Relaxed surfaces of BaSr4O5 (C2/m)

Miller indices refer to the conventional cell with roughly a = 12.4 Å, b = 3.7 Å, c = 9.2 Å, beta = 119.5°. A slab's termination, or an adsorbate's site, needn't be the most stable one. Unless it was free, the lattice is the bulk crystal's, which may come from another functional.

A (31-2) slab (4 Ba, 20 O and 16 Sr atoms), relaxed in r2SCAN:
40
Lattice="8.2801 0 0 0.0045 8.2929 0 0 0 23.8321" pbc="T T F"
Ba 5.832 7.485 7.816
Sr 0.857 5.794 8.039
O 3.262 6.619 8.024
O 0.078 0.058 8.114
Sr 2.461 0.873 8.066
O 4.958 1.724 8.126
Sr 7.478 2.532 8.094
O 1.668 3.324 8.133
Sr 4.146 4.107 8.067
O 6.635 4.913 8.111
O 0.766 5.79 10.478
Sr 8.271 0.031 10.595
O 2.477 0.912 10.575
Sr 5 1.68 10.619
O 7.47 2.509 10.588
Sr 1.67 3.308 10.62
O 4.171 4.085 10.58
Sr 6.64 4.987 10.593
Ba 3.353 6.655 10.613
O 5.896 7.502 10.572
Sr 2.512 0.87 13.213
O 4.992 1.67 13.244
Sr 7.462 2.498 13.213
Sr 4.191 4.148 13.237
Ba 0.833 5.816 13.219
Sr 5.826 7.484 13.239
O 0.011 0.093 13.253
O 1.705 3.266 13.257
O 6.571 4.969 13.26
O 3.421 6.681 13.354
O 2.514 0.854 15.699
Sr 4.984 1.646 15.738
O 7.504 2.454 15.706
O 4.104 4.12 15.718
O 5.831 7.558 15.721
Sr 0.036 0.072 15.765
Sr 1.721 3.306 15.766
O 0.924 5.852 15.809
Sr 3.329 6.678 15.793
Ba 6.634 4.987 16.016

A (101) slab (4 Ba, 20 O and 16 Sr atoms), relaxed in r2SCAN:
40
Lattice="3.6974 0 0 0 18.5545 0 0 0 23.7977" pbc="T T F"
Ba 1.849 1.899 7.882
Sr 1.849 9.283 8.036
Sr 1.849 12.95 7.987
O 0 14.813 8.019
Sr 1.849 16.696 8.012
O 0 3.857 8.124
Sr 1.849 5.642 8.084
O 0 7.458 8.126
O 0 11.139 8.079
O 0 18.466 8.072
O 1.849 1.915 10.546
O 1.849 9.264 10.489
O 1.849 12.87 10.52
O 1.849 16.831 10.541
Sr 0 0.047 10.577
Sr 0 3.75 10.614
O 1.849 5.599 10.593
Sr 0 7.419 10.597
Sr 0 11.134 10.554
Ba 0 14.847 10.603
O 0 0.012 13.205
Sr 1.849 1.862 13.184
Sr 1.849 5.565 13.221
Ba 1.849 9.319 13.195
Sr 1.849 13.032 13.244
Sr 1.849 16.747 13.201
O 0 3.697 13.252
O 0 7.335 13.257
O 0 11.296 13.277
O 0 14.902 13.308
O 1.849 1.755 15.674
O 1.849 5.7 15.726
O 1.849 13.027 15.719
O 1.849 16.708 15.672
Sr 0 18.524 15.714
Sr 0 7.471 15.786
O 1.849 9.353 15.779
Sr 0 11.216 15.81
Sr 0 14.883 15.762
Ba 0 3.712 15.915

A (201) slab (6 Ba, 30 O and 24 Sr atoms), relaxed in r2SCAN:
60
Lattice="7.3947 0 0 1.8487 13.255 0 0 0 26.8092" pbc="T T F"
Ba 1.848 12.742 7.763
O 3.499 11.131 8.41
O 7.592 11.132 8.409
Sr 5.546 9.713 8.616
Sr 1.849 9.372 8.758
O 3.711 7.666 9.092
O 7.379 7.667 9.091
Sr 1.844 5.876 9.433
Sr 5.548 5.95 9.405
O 3.691 4.146 9.853
O 7.399 4.145 9.861
O 7.395 0.53 10.145
Sr 1.88 2.366 10.182
Sr 5.516 2.387 10.175
O 3.698 0.628 10.641
Sr 7.356 12.02 10.749
Sr 3.736 12.016 10.75
O 5.546 10.276 11.07
O 1.849 10.233 11.265
Ba 3.721 8.334 11.588
Ba 7.371 8.332 11.59
O 5.544 6.346 11.938
O 1.85 6.359 11.908
Sr 3.699 4.668 12.29
Sr 7.393 4.652 12.294
O 1.833 2.785 12.578
O 5.562 2.787 12.575
Sr 3.698 0.982 13.044
Sr 7.394 0.986 13.07
O 3.671 12.483 13.404
O 7.421 12.483 13.406
Sr 1.849 10.726 13.739
Sr 5.545 10.729 13.765
O 3.681 8.924 14.234
O 7.411 8.926 14.231
Sr 5.545 7.043 14.519
Sr 1.851 7.059 14.515
O 3.699 5.365 14.871
O 7.393 5.352 14.902
Ba 1.872 3.379 15.219
Ba 5.522 3.377 15.221
O 7.395 1.478 15.544
O 3.697 1.435 15.739
Sr 3.736 12.947 16.06
Sr 7.356 12.951 16.059
O 5.546 11.083 16.168
Sr 3.728 9.324 16.634
Sr 7.364 9.345 16.628
O 1.849 11.182 16.664
O 1.844 7.566 16.948
O 5.553 7.565 16.956
Sr 3.696 5.761 17.404
Sr 7.399 5.835 17.377
O 1.864 4.044 17.719
O 5.532 4.045 17.717
Sr 7.395 2.34 18.051
Sr 3.697 1.998 18.193
O 1.651 0.58 18.4
O 5.744 0.58 18.4
Ba 1.849 12.224 19.046
